Relaxed point defects in Cd2SnGeAs4 (I-4)

Each is one defect in a periodic cell, named by the atoms that it adds and removes. Nearby atoms may have rearranged, and its site needn't be the most stable one. Unless it was free, the lattice is the bulk crystal's, which may come from another functional.

Na in place of one Cd atom (As48Cd23Ge12NaSn12, charge -1), relaxed in r2SCAN:
96
Lattice="-9.089 -9.089 -5.8373 9.089 -9.089 -5.8373 6.0593 -6.0593 11.6747" pbc="T T T"
Cd 0.022 -18.154 -11.627
As 1.682 -16.78 -10.123
Na -0.016 -15.139 -8.746
As 1.612 -19.597 -7.371
As -4.458 -13.522 -7.373
As 1.643 -13.458 -7.384
Cd 3.006 -15.126 -5.879
Sn 0.025 -12.108 -5.867
Sn 6.064 -12.112 -5.831
Cd -3.026 -9.1 -5.844
Cd 3.036 -9.093 -5.824
As -1.394 -13.732 -4.358
As 4.642 -19.772 -4.307
As 1.404 -16.593 -4.349
As 4.642 -13.733 -4.333
As -4.598 -10.577 -4.318
As 1.391 -10.507 -4.315
As 7.456 -10.515 -4.302
As -1.423 -7.653 -4.313
As 4.643 -7.664 -4.303
Cd 2.986 -12.154 -2.954
Ge -6.017 -9.135 -2.953
Cd 3.012 -18.171 -2.924
Ge -0.004 -15.166 -2.947
Ge 6.052 -15.145 -2.916
Cd -2.992 -12.164 -2.93
Cd 9.085 -12.11 -2.921
Ge -0.005 -9.077 -2.914
Ge 6.009 -9.134 -2.881
Cd -3.047 -6.062 -2.912
Cd 3.033 -6.06 -2.915
As 4.64 -22.594 -1.487
As -1.44 -16.566 -1.544
As 4.632 -16.568 -1.521
As 1.408 -13.753 -1.539
As 7.495 -13.741 -1.528
As 4.562 -10.563 -1.534
As -1.428 -10.504 -1.525
As 7.447 -7.755 -1.542
As -4.634 -7.697 -1.528
As 1.424 -7.673 -1.516
As -1.433 -4.444 -1.524
Sn 3.014 -21.176 0.021
Cd 6.03 -18.197 0.041
Sn 3.014 -15.152 -0.009
Sn 9.09 -15.151 0.007
Cd -6.06 -12.116 -0.002
Cd -0.001 -12.124 0
Cd 6.053 -12.127 -0.01
Sn -3.034 -9.092 0
Sn 3.019 -9.101 0
Sn 9.058 -9.109 -0.023
Cd -0.008 -6.061 0.01
Cd 6.076 -6.092 -0.042
Sn 3.035 -3.037 -0.008
As 4.363 -19.564 1.54
As 7.693 -16.752 1.526
As 1.547 -16.688 1.522
As 4.436 -13.558 1.512
As -1.641 -13.53 1.526
As 10.501 -13.547 1.524
As 1.61 -10.69 1.532
As 7.673 -10.709 1.518
As -1.623 -7.497 1.532
As 4.434 -7.482 1.506
As 1.615 -4.625 1.521
Ge 2.976 -18.13 2.881
Cd 6.057 -15.164 2.91
Cd -0.042 -15.112 2.945
Cd 12.163 -15.104 2.926
Ge -3.034 -12.098 2.944
Ge 3.034 -12.124 2.917
Ge 9.072 -12.131 2.921
Cd -0.012 -9.098 2.941
Cd 6.051 -9.093 2.895
Ge 3.023 -6.062 2.916
Ge 9.14 -18.128 2.955
As 4.447 -16.767 4.295
As 10.581 -16.708 4.314
As 7.653 -13.551 4.316
As 1.609 -13.524 4.315
As -1.594 -10.708 4.349
As 4.464 -10.708 4.306
As 10.501 -10.719 4.299
As 1.601 -7.472 4.317
As 4.46 -4.653 4.312
Sn 6.057 -12.125 5.835
Cd 3.03 -9.095 5.843
Cd 9.083 -9.091 5.824
Sn 6.062 -6.063 5.834
Sn 0.009 -12.148 5.865
As 1.413 -10.507 7.369
As 7.468 -10.523 7.356
As 4.65 -7.656 7.36
Ge 6.062 -9.09 8.76
As 7.47 -7.674 10.169

One interstitial H atom (As24Cd12Ge6HSn6, charge +1), loosely relaxed in r2SCAN:
49
Lattice="3.0297 -9.089 -5.8373 3.0297 9.089 -5.8373 9.089 -3.0297 5.8373" pbc="T T T"
Cd 6.037 -3.015 -8.786
As 4.47 -4.646 -7.391
As 7.659 -1.42 -7.4
As 4.433 1.415 -7.431
Sn 6.042 -6.067 -5.864
Cd 9.042 -3.068 -5.882
Sn 5.965 -0.072 -5.946
As 7.244 1.801 -4.534
As 13.549 -4.488 -4.382
As 10.779 -1.691 -4.443
As 4.61 4.52 -4.37
As 4.637 -7.658 -4.33
As 7.476 -4.491 -4.334
As 4.63 -1.617 -4.319
H 7.814 0.791 -3.531
Ge 6.057 -9.089 -2.96
Ge 12.146 -3.084 -2.989
Ge 6.081 -3.045 -2.965
Cd 3.029 0.021 -2.956
Cd 9.103 -6.069 -2.936
Cd 3.057 -6.048 -2.927
Ge 5.947 3.12 -2.913
Cd 9.493 -0.306 -2.684
As 10.725 -10.509 -1.564
As 7.516 -7.704 -1.556
As 10.703 -4.456 -1.56
As 1.456 -1.61 -1.562
As 7.488 4.461 -1.577
As 4.666 -4.448 -1.529
As 7.497 -1.611 -1.545
As 4.616 1.616 -1.541
As 10.724 1.671 -1.54
Sn 9.142 -9.092 -0.055
Cd 12.123 -6.077 -0.032
Cd 6.192 -6.037 -0.043
Sn 3.055 -3.013 -0.048
Sn 9.112 -3.039 -0.038
Cd 0.025 -0.008 -0.034
Cd 6.075 0.02 -0.021
Cd 12.128 0.003 -0.03
Sn 9.056 3.027 -0.046
As 10.522 -7.501 1.505
As 7.699 -4.595 1.528
As 4.448 -1.414 1.488
As 10.514 -1.425 1.48
As 7.682 1.43 1.501
Ge 9.129 -6.048 2.867
Cd 6.059 -2.988 2.89
Ge 9.109 0 2.874

One interstitial H atom (As24Cd12Ge6HSn6, charge -1), loosely relaxed in r2SCAN:
49
Lattice="3.0297 -9.089 -5.8373 3.0297 9.089 -5.8373 9.089 -3.0297 5.8373" pbc="T T T"
Cd 6.052 -2.98 -8.715
Cd 6.063 3.061 -8.716
As 4.481 -4.629 -7.321
As 7.731 -1.454 -7.345
As 4.5 1.417 -7.328
Cd 9.283 -3.125 -5.935
Sn 6.145 -0.02 -5.855
Cd 3.05 -9.048 -5.808
Sn 6.078 -6.018 -5.781
Cd 3.08 -2.972 -5.8
As 7.545 1.589 -4.357
As 4.576 4.563 -4.369
As 4.66 -7.624 -4.265
As 7.52 -4.388 -4.32
As 13.551 -4.435 -4.298
As 10.729 -1.588 -4.315
As 4.679 -1.535 -4.263
H 4.621 1.659 -4.256
Ge 5.553 2.559 -3.37
Ge 6.08 -9.08 -2.901
Cd 9.106 -6.018 -2.919
Ge 6.092 -2.996 -2.912
Ge 12.157 -2.999 -2.913
Cd 9.114 0 -2.924
Cd 2.999 0.02 -2.828
Cd 8.996 5.986 -2.734
As 7.375 4.223 -1.662
As 10.696 -10.492 -1.522
As 7.519 -7.646 -1.508
As 4.663 -4.413 -1.508
As 10.717 -4.411 -1.505
As 1.417 -1.623 -1.488
As 7.52 -1.584 -1.494
As 10.656 1.657 -1.55
As 4.587 1.545 -1.359
Cd 12.106 0.068 -0.059
Sn 9.068 3.137 -0.062
Sn 9.123 -9.066 0.006
Cd 6.132 -5.992 0.031
Sn 3.074 -2.991 0.014
Sn 9.13 -2.99 0.027
Cd 6.145 -0.001 0.112
As 10.531 -7.458 1.533
As 10.542 -1.377 1.547
As 7.747 1.503 1.547
As 7.702 -4.547 1.585
As 4.491 -1.429 1.586
Ge 9.089 -6.052 2.917
Ge 9.107 0.027 2.928

Na in place of one Cd atom (As48Cd23Ge12NaSn12, charge -1), relaxed in r2SCAN+rVV10:
96
Lattice="-9.0506 -9.0506 -5.807 9.0506 -9.0506 -5.807 6.0337 -6.0337 11.6141" pbc="T T T"
Cd 0.02 -18.074 -11.563
As 1.668 -16.705 -10.063
Na -0.017 -15.075 -8.698
As 1.632 -13.404 -7.352
As 1.605 -19.517 -7.332
As -4.44 -13.466 -7.334
Cd 2.989 -15.062 -5.851
Sn 0.023 -12.056 -5.838
Sn 6.038 -12.061 -5.801
Cd -3.015 -9.059 -5.811
Cd 3.02 -9.055 -5.794
As 4.617 -19.687 -4.284
As 1.401 -16.523 -4.327
As -1.391 -13.674 -4.337
As 4.617 -13.676 -4.314
As -4.576 -10.533 -4.294
As 1.385 -10.462 -4.293
As 7.424 -10.47 -4.28
As -1.421 -7.619 -4.289
As 4.618 -7.633 -4.28
Cd 2.998 -18.093 -2.907
Ge -0.004 -15.101 -2.931
Ge 6.023 -15.079 -2.901
Cd -2.978 -12.114 -2.913
Cd 2.97 -12.105 -2.942
Cd 9.045 -12.057 -2.905
Ge -5.991 -9.097 -2.936
Ge 5.98 -9.097 -2.864
Ge -0.007 -9.038 -2.897
Cd -3.037 -6.036 -2.896
Cd 3.02 -6.033 -2.899
As 4.62 -22.499 -1.478
As -1.434 -16.499 -1.536
As 4.612 -16.502 -1.51
As 1.401 -13.692 -1.53
As 7.462 -13.678 -1.521
As -1.424 -10.463 -1.516
As 4.538 -10.525 -1.526
As -4.616 -7.661 -1.518
As 7.417 -7.719 -1.538
As 1.418 -7.636 -1.508
As -1.429 -4.429 -1.516
Sn 3 -21.087 0.025
Cd 6.003 -18.122 0.045
Sn 3 -15.088 -0.008
Sn 9.05 -15.085 0.006
Cd -0.001 -12.072 0.001
Cd 6.028 -12.074 -0.008
Sn -3.022 -9.053 0.001
Sn 3.006 -9.062 0
Sn 9.02 -9.07 -0.025
Cd 6.051 -6.066 -0.044
Cd -0.009 -6.035 0.011
Sn 3.02 -3.024 -0.006
As 4.349 -19.485 1.54
As 7.657 -16.681 1.517
As 1.532 -16.614 1.515
As -1.633 -13.47 1.519
As 4.419 -13.5 1.505
As 10.46 -13.491 1.516
As 7.637 -10.662 1.511
As 1.599 -10.643 1.526
As -1.615 -7.465 1.526
As 4.418 -7.448 1.497
As 1.603 -4.604 1.515
Ge 2.96 -18.05 2.866
Ge 9.102 -18.049 2.94
Cd 6.03 -15.1 2.894
Cd -0.046 -15.045 2.935
Cd 12.114 -15.038 2.91
Ge 3.02 -12.072 2.902
Ge 9.034 -12.081 2.905
Ge -3.022 -12.043 2.93
Cd -0.013 -9.057 2.927
Cd 6.024 -9.054 2.879
Ge 3.01 -6.035 2.901
As 4.425 -16.691 4.273
As 10.537 -16.633 4.292
As 1.6 -13.468 4.295
As 7.619 -13.497 4.293
As -1.588 -10.658 4.328
As 4.445 -10.659 4.283
As 10.457 -10.671 4.278
As 1.594 -7.442 4.295
As 4.441 -4.63 4.29
Sn 0.006 -12.094 5.838
Sn 6.031 -12.073 5.805
Cd 3.018 -9.056 5.812
Cd 9.045 -9.052 5.794
Sn 6.036 -6.037 5.805
Cd 3.016 -3.015 5.806
As 1.41 -10.461 7.33
As 7.439 -10.477 7.319
As 4.628 -7.623 7.322
Ge 6.035 -9.052 8.717
As 7.435 -7.638 10.12

One Cd vacancy (As24Cd11Ge6Sn6), relaxed in r2SCAN+rVV10:
47
Lattice="3.0169 -9.0506 -5.807 3.0169 9.0506 -5.807 12.0674 24.1349 0" pbc="T T T"
Cd 12.073 12.091 -11.608
As 16.642 22.967 -10.354
As 10.446 10.648 -10.104
Cd 6.111 2.881 -8.851
Ge 15.126 24.099 -8.774
Ge 9.031 6.024 -8.712
Ge 9.042 12.08 -8.695
Ge 15.046 18.07 -8.658
Cd 12.213 15.162 -8.569
As 4.475 -4.586 -7.395
As 4.432 1.422 -7.351
As 7.585 4.587 -7.364
As 10.461 7.437 -7.309
As 7.594 10.657 -7.323
As 10.518 13.473 -7.323
As 10.472 19.505 -7.332
As 13.685 22.712 -7.34
As 4.22 7.574 -7.059
As 13.917 16.566 -7.065
Cd 3.029 -3.055 -5.81
Sn 5.998 -0.004 -5.807
Cd 3.026 3.036 -5.799
Sn 6.015 6.08 -5.835
Cd 9.019 9.06 -5.784
Sn 5.951 12.032 -5.792
Sn 12.141 12.113 -5.751
Cd 9.052 15.074 -5.829
Sn 12.109 18.051 -5.849
Sn 12.086 24.129 -5.8
As 4.478 10.221 -4.56
As 4.625 4.476 -4.279
As 10.673 10.478 -4.289
As 7.416 13.646 -4.313
As 10.647 16.513 -4.291
As 13.487 19.666 -4.276
As 10.676 22.54 -4.256
As 13.49 25.729 -4.267
As 4.569 -1.578 -4.248
As 7.482 7.588 -4.224
Cd 2.942 6.174 -3.041
Ge 5.99 9.092 -2.963
Cd 9.045 12.07 -2.911
Cd 9.033 18.103 -2.902
Cd 2.889 -0.072 -2.771
Ge 12.136 21.149 -2.842
As 4.595 7.642 -1.534
As 10.638 19.708 -1.526

One interstitial H atom (As24Cd12Ge6HSn6, charge +1), relaxed in r2SCAN+rVV10:
49
Lattice="3.0169 -9.0506 -5.807 3.0169 9.0506 -5.807 9.0506 -3.0169 5.807" pbc="T T T"
Cd 5.98 -3.005 -8.705
Ge 9.02 0.003 -8.721
Cd 6.035 3.034 -8.683
As 4.375 1.418 -7.368
As 4.416 -4.624 -7.321
As 7.59 -1.408 -7.333
Sn 5.894 -0.071 -5.888
Sn 5.982 -6.04 -5.8
Cd 8.954 -3.049 -5.821
As 7.182 1.762 -4.455
As 10.695 -1.685 -4.399
As 4.582 -7.624 -4.274
As 7.414 -4.475 -4.276
As 13.461 -4.471 -4.324
As 4.572 -1.615 -4.259
As 4.555 4.501 -4.315
H 7.682 0.725 -3.441
Cd 9.037 -6.041 -2.889
Ge 12.056 -3.07 -2.944
Ge 6.022 -3.04 -2.91
Cd 2.981 0.02 -2.908
Ge 5.888 3.105 -2.864
Cd 9.014 6.075 -2.889
Cd 9.423 -0.293 -2.653
As 10.651 -10.469 -1.52
As 7.455 -7.667 -1.516
As 4.621 -4.442 -1.469
As 10.623 -4.435 -1.515
As 1.42 -1.601 -1.518
As 7.433 -1.598 -1.512
As 4.561 1.606 -1.499
As 10.639 1.673 -1.502
As 7.416 4.449 -1.531
Sn 9.075 -9.05 -0.022
Cd 12.039 -6.05 0
Cd 6.136 -6.037 0.017
Sn 3.012 -3.001 -0.011
Sn 9.034 -3.022 -0.004
Cd 6.017 0.018 0.009
Cd 12.041 0.012 -0.004
Sn 8.978 3.018 -0.008
Cd 12.061 6.024 0.003
As 10.449 -7.468 1.532
As 4.403 -1.409 1.513
As 10.444 -1.418 1.501
As 7.614 1.421 1.529
As 7.628 -4.571 1.56
Ge 9.059 -6.018 2.884
Ge 9.041 -0.005 2.891

One interstitial H atom (As24Cd12Ge6HSn6, charge -1), loosely relaxed in r2SCAN+rVV10:
49
Lattice="3.0169 -9.0506 -5.807 3.0169 9.0506 -5.807 9.0506 -3.0169 5.807" pbc="T T T"
Cd 6.02 -2.967 -8.669
Cd 6.034 3.048 -8.671
As 4.461 -4.607 -7.28
As 7.7 -1.454 -7.307
As 4.48 1.412 -7.289
Cd 9.248 -3.118 -5.914
Cd 3.038 -9.006 -5.78
Cd 3.071 -2.954 -5.768
Sn 6.123 -0.018 -5.824
Sn 6.054 -5.989 -5.748
As 7.494 -4.363 -4.298
As 13.495 -4.417 -4.282
As 10.678 -1.582 -4.299
As 7.52 1.587 -4.334
As 4.559 4.547 -4.341
As 4.637 -7.588 -4.242
As 4.658 -1.522 -4.237
H 4.594 1.636 -4.245
Ge 5.527 2.541 -3.352
Ge 6.053 -9.043 -2.888
Cd 9.064 -5.991 -2.903
Ge 6.065 -2.982 -2.895
Ge 12.105 -2.985 -2.902
Cd 9.073 -0.005 -2.913
Cd 2.984 0.019 -2.806
Cd 8.949 5.954 -2.711
As 7.326 4.187 -1.669
As 10.649 -10.453 -1.518
As 7.485 -7.61 -1.5
As 4.643 -4.399 -1.5
As 10.673 -4.395 -1.498
As 1.407 -1.618 -1.478
As 7.488 -1.574 -1.484
As 10.607 1.645 -1.546
As 4.571 1.533 -1.344
Cd 12.057 0.074 -0.061
Sn 9.025 3.124 -0.068
Sn 9.085 -9.026 0.003
Cd 6.112 -5.96 0.033
Sn 3.064 -2.977 0.016
Sn 9.096 -2.974 0.027
Cd 6.126 -0.001 0.119
As 10.49 -7.424 1.523
As 10.507 -1.368 1.54
As 7.716 1.502 1.544
As 7.668 -4.518 1.581
As 4.48 -1.425 1.581
Ge 9.049 -6.028 2.9
Ge 9.071 0.027 2.914

One interstitial S atom (As24Cd12Ge6SSn6, charge -2), relaxed in r2SCAN+rVV10:
49
Lattice="3.0169 -9.0506 -5.807 3.0169 9.0506 -5.807 9.0506 -3.0169 5.807" pbc="T T T"
Cd 6.564 -2.957 -8.746
Ge 9.143 -0.09 -8.568
As 4.483 -4.5 -7.565
As 4.443 1.361 -7.395
As 7.798 -1.459 -7.093
Sn 5.789 -6.146 -5.857
Sn 5.974 -0.065 -5.843
Sn 12.041 -0.083 -5.752
Cd 9.123 2.954 -5.755
Cd 9.181 -3.159 -5.611
Cd 3.157 8.726 -5.52
As 12.664 -3.431 -5.326
As 4.618 4.334 -4.455
As 7.328 1.612 -4.351
As 7.377 -4.594 -4.344
As 4.587 -1.654 -4.293
As 4.702 -7.816 -4.142
As 10.414 -1.34 -4.12
S 13.179 -5.684 -3.32
Cd 9.102 -6.052 -2.967
Ge 6.074 -3.093 -2.968
Ge 11.947 -2.926 -3.038
Cd 3.071 -6.103 -2.937
Cd 2.996 0.015 -2.934
Ge 5.945 3.001 -2.934
Cd 8.816 0.204 -2.757
Cd 9.113 6.017 -2.671
As 10.66 -4.427 -1.555
As 7.563 -7.646 -1.494
As 4.695 -4.513 -1.541
As 1.509 -1.67 -1.485
As 7.397 -1.665 -1.497
As 4.547 1.59 -1.523
As 10.663 1.62 -1.487
As 7.416 4.301 -1.514
As 10.805 -10.458 -1.371
Cd 12.092 -6.115 -0.073
Cd 11.989 -0.142 -0.076
Sn 3.134 -3.098 -0.018
Sn 9.025 -3.083 -0.033
Cd 5.909 -0.065 -0.033
Sn 9.176 3.052 0.106
As 7.57 1.387 1.362
As 10.497 -7.5 1.506
As 10.373 -1.451 1.507
As 7.651 -4.617 1.6
As 4.487 -1.53 1.618
Ge 8.95 0.051 2.839
Ge 9.104 -6.081 2.911

One interstitial S atom (As24Cd12Ge6SSn6), relaxed in r2SCAN+rVV10:
49
Lattice="3.0169 -9.0506 -5.807 3.0169 9.0506 -5.807 9.0506 -3.0169 5.807" pbc="T T T"
Cd 6.012 -3.23 -8.907
Cd 5.938 3.032 -8.626
As 7.629 -1.617 -7.578
As 4.373 -4.552 -7.314
As 4.42 1.328 -7.317
Sn 6.139 -0.164 -6.047
Cd 3.029 -2.9 -5.77
Cd 8.951 -2.888 -5.72
Sn 5.805 -5.94 -5.645
As 8.032 1.122 -4.852
As 13.527 -4.54 -4.367
As 4.676 4.325 -4.439
As 7.381 -4.392 -4.257
As 10.812 -1.68 -4.342
As 4.674 -1.47 -4.302
As 4.505 -7.647 -4.187
Ge 6.035 -9.088 -2.958
Cd 9.062 -5.996 -2.97
Ge 12.154 -3.125 -2.966
S 6.859 1.342 -2.97
Ge 6.035 -2.926 -2.904
Cd 9.328 -0.205 -2.852
Cd 3.105 0.128 -2.874
Ge 5.842 3.289 -2.605
As 7.51 -7.667 -1.611
As 4.594 -4.369 -1.561
As 10.632 -4.419 -1.551
As 1.484 -1.571 -1.578
As 10.68 1.634 -1.551
As 10.663 -10.463 -1.533
As 7.485 -1.56 -1.487
As 7.445 4.619 -1.403
As 4.414 1.804 -1.291
Cd 6.183 -5.876 -0.17
Cd 12.002 -0.076 -0.054
Cd 6.01 0.096 -0.054
Sn 9.016 3.011 -0.083
Sn 9.087 -9.033 -0.046
Sn 3.025 -2.989 -0.028
Sn 9.065 -2.999 -0.009
Cd 0.028 -0.025 -0.037
As 4.451 -1.395 1.445
As 10.487 -7.434 1.487
As 7.653 -4.57 1.529
As 10.451 -1.411 1.544
As 7.641 1.448 1.483
Ge 9.086 -6.016 2.867
Cd 6.02 -2.969 2.879
Ge 9.034 0.028 2.896

One interstitial S atom (As24Cd12Ge6SSn6, charge -1, atomic moments summing to 0.6 μB), loosely relaxed in r2SCAN+rVV10:
49
Lattice="3.0169 -9.0506 -5.807 3.0169 9.0506 -5.807 9.0506 -3.0169 5.807" pbc="T T T"
Cd 6.015 0.048 -11.552
Ge 9.076 -0.025 -8.67
Cd 6.019 -3.025 -8.62
As 4.451 1.458 -7.36
As 7.651 -1.41 -7.269
As 4.448 -4.499 -7.086
Sn 6.065 0.085 -5.844
Sn 6.014 6.055 -5.787
Cd 9.002 -3.082 -5.703
Sn 6.118 -5.935 -5.613
As 4.756 -1.729 -4.516
As 13.481 -4.464 -4.263
As 10.681 -1.571 -4.302
As 7.489 1.671 -4.34
As 4.611 4.516 -4.311
As 4.673 -7.631 -4.242
As 7.49 -4.397 -3.983
Cd 9.234 -6.319 -3.041
Ge 6.005 3.046 -2.983
Cd 3.087 -5.989 -2.9
Ge 12.075 -3.01 -2.912
Cd 3.167 -0.53 -2.939
Cd 9.041 0.029 -2.929
Ge 12.059 3.003 -2.914
Ge 6.097 -2.881 -2.832
As 3.959 1.885 -2.156
As 10.455 -4.3 -1.627
As 10.737 -10.426 -1.527
As 7.508 -7.637 -1.512
As 4.624 -4.328 -1.51
As 1.361 -1.621 -1.465
As 10.612 1.635 -1.52
As 7.453 4.462 -1.527
As 7.39 -1.396 -1.422
Cd 5.438 -0.044 -0.375
Cd 6.112 -5.939 -0.054
Cd 11.816 -5.879 -0.101
Sn 9.103 -9.057 -0.011
Cd 12.079 0.054 -0.03
Sn 9.008 2.996 0.034
Sn 9.122 -2.775 0.102
S 5.551 2.347 0.173
As 7.881 1.076 1.44
As 10.489 -7.443 1.528
As 7.72 -4.548 1.486
As 4.431 -1.449 1.548
As 10.88 -1.442 1.78
Cd 6.117 -3.026 2.925
Ge 9.352 0.023 3.034

One interstitial Mg atom (As24Cd12Ge6MgSn6, charge +1, atomic moments summing to 0.6 μB), relaxed in r2SCAN+rVV10:
49
Lattice="3.0169 -9.0506 -5.807 3.0169 9.0506 -5.807 9.0506 -3.0169 5.807" pbc="T T T"
Cd 6.153 -3.054 -8.709
As 4.507 -4.735 -7.293
As 7.663 -1.417 -7.319
As 4.487 1.415 -7.326
Cd 9.087 -3.029 -5.823
Sn 6.053 -0.025 -5.828
Cd 9.086 2.964 -5.817
Sn 6.155 -6.052 -5.718
Cd 3.109 -3.048 -5.675
As 4.622 4.397 -4.356
As 4.665 -7.619 -4.252
As 13.467 -4.466 -4.347
As 10.657 -1.585 -4.305
As 7.455 1.565 -4.316
As 7.513 -4.393 -4.245
As 4.687 -1.578 -4.244
Ge 6.016 2.975 -2.966
Ge 6.071 -9.075 -2.907
Cd 3.06 -6.025 -2.885
Cd 9.035 -6.05 -2.909
Ge 6.073 -3.017 -2.866
Ge 12.091 -2.96 -2.928
Cd 3.014 -0.042 -2.892
Cd 9.043 -0.016 -2.93
Mg 12.107 -6.099 -2.849
As 4.593 1.599 -1.552
As 10.677 1.556 -1.575
As 7.398 4.452 -1.626
As 10.66 -10.57 -1.454
As 7.511 -7.679 -1.509
As 4.667 -4.452 -1.504
As 10.706 -4.402 -1.48
As 1.467 -1.668 -1.517
As 7.497 -1.6 -1.485
Sn 9.024 3.019 -0.224
Sn 9.093 -9.09 -0.006
Sn 3.061 -3.06 -0.009
Cd 0.142 -0.027 0.003
Cd 5.964 -0.026 -0.045
Cd 12.045 -0.049 -0.019
Sn 9 -3.057 0.051
As 7.679 1.409 1.425
As 10.494 -7.499 1.515
As 7.631 -4.666 1.548
As 4.445 -1.451 1.516
As 10.492 -1.513 1.491
Ge 9.089 -6.072 2.883
Cd 6.057 -3.02 2.893
Ge 9.055 -0.14 2.899

One interstitial Mg atom (As48Cd24Ge12MgSn12, charge +2), relaxed in r2SCAN+rVV10:
97
Lattice="-9.0506 -9.0506 -5.807 9.0506 -9.0506 -5.807 6.0337 -6.0337 11.6141" pbc="T T T"
As 1.615 -16.665 -10.082
Cd 0.012 -15.064 -8.719
As 1.613 -19.49 -7.312
As -4.43 -13.47 -7.321
As 1.592 -13.459 -7.329
Sn 6.039 -12.072 -5.984
Sn 0.012 -18.086 -5.813
Cd -3.02 -15.066 -5.801
Cd 2.958 -15.11 -5.846
Sn -6.017 -12.057 -5.811
Sn -0.009 -12.068 -5.814
Cd -3.016 -9.055 -5.806
As 4.633 -19.702 -4.284
As 1.412 -16.508 -4.277
As -1.405 -13.656 -4.292
As 4.649 -13.663 -4.321
As -4.622 -10.468 -4.285
As 7.421 -10.465 -4.325
As 1.39 -10.449 -4.321
As -1.404 -7.629 -4.302
As 4.601 -7.585 -4.32
Cd 3.015 -18.119 -2.917
Ge 6.054 -15.189 -2.908
Ge -0.004 -15.08 -2.905
Cd -3.018 -12.067 -2.911
Cd 9.171 -12.086 -2.902
Cd 2.906 -12.035 -2.89
Ge -6.02 -9.036 -2.9
Ge -0.011 -9.05 -2.903
Ge 6.02 -8.94 -2.91
Cd -3.029 -6.052 -2.937
Cd 3.018 -5.997 -2.9
Mg 6.039 -12.065 -2.81
As -1.385 -4.463 -1.575
As 4.613 -22.535 -1.502
As -1.414 -16.485 -1.511
As 4.597 -16.523 -1.511
As 1.418 -13.688 -1.501
As 7.489 -13.747 -1.482
As -1.419 -10.471 -1.525
As 4.597 -10.383 -1.473
As -4.593 -7.636 -1.503
As 1.438 -7.641 -1.542
As 7.477 -7.607 -1.509
Sn 3.032 -21.097 -0.008
Cd 0.012 -18.09 -0.003
Cd 6.04 -18.123 -0.002
Sn -3.013 -15.082 -0.003
Sn 3.015 -15.096 0.002
Cd -6.009 -12.06 -0.008
Cd -0.019 -12.076 -0.001
Sn -3.015 -9.079 -0.007
Cd 0.013 -6.046 -0.009
Sn 9.147 -15.123 0.08
Sn 2.931 -9.01 0.089
Cd 6.05 -12.069 0.167
As 4.428 -19.518 1.52
As 1.611 -16.676 1.521
As 7.627 -16.671 1.508
As -1.608 -13.501 1.518
As 4.404 -13.519 1.544
As 10.485 -13.45 1.533
As 1.587 -10.679 1.539
As 7.674 -10.601 1.548
As -1.579 -7.494 1.487
As 4.436 -7.454 1.528
As 1.635 -4.632 1.484
Ge 3.023 -18.095 2.907
Ge 9.038 -18.106 2.879
Cd 0.003 -15.082 2.903
Cd 6.036 -15.09 2.926
Cd 12.096 -15.072 2.885
Ge -3.01 -12.081 2.908
Ge 3.021 -12.072 2.933
Ge 9.056 -12.057 2.929
Cd -0.005 -9.074 2.926
Cd 6.031 -9.039 2.935
Ge 3.032 -6.022 2.918
As 10.446 -16.658 4.236
As 4.438 -16.69 4.293
As 1.594 -13.486 4.298
As 7.626 -13.472 4.287
As -1.597 -10.673 4.296
As 4.444 -10.656 4.296
As 10.481 -10.648 4.295
As 1.598 -7.449 4.275
As 4.452 -4.616 4.292
Cd -2.939 -15.059 5.772
Cd 9.046 -15.074 5.798
Sn 0.002 -12.075 5.802
Sn 6.037 -12.066 5.807
Cd 3.017 -9.057 5.811
As 1.402 -10.476 7.313
As 7.452 -10.469 7.302
As 4.628 -7.625 7.309
Ge 6.052 -9.043 8.679
As 7.469 -7.655 10.084
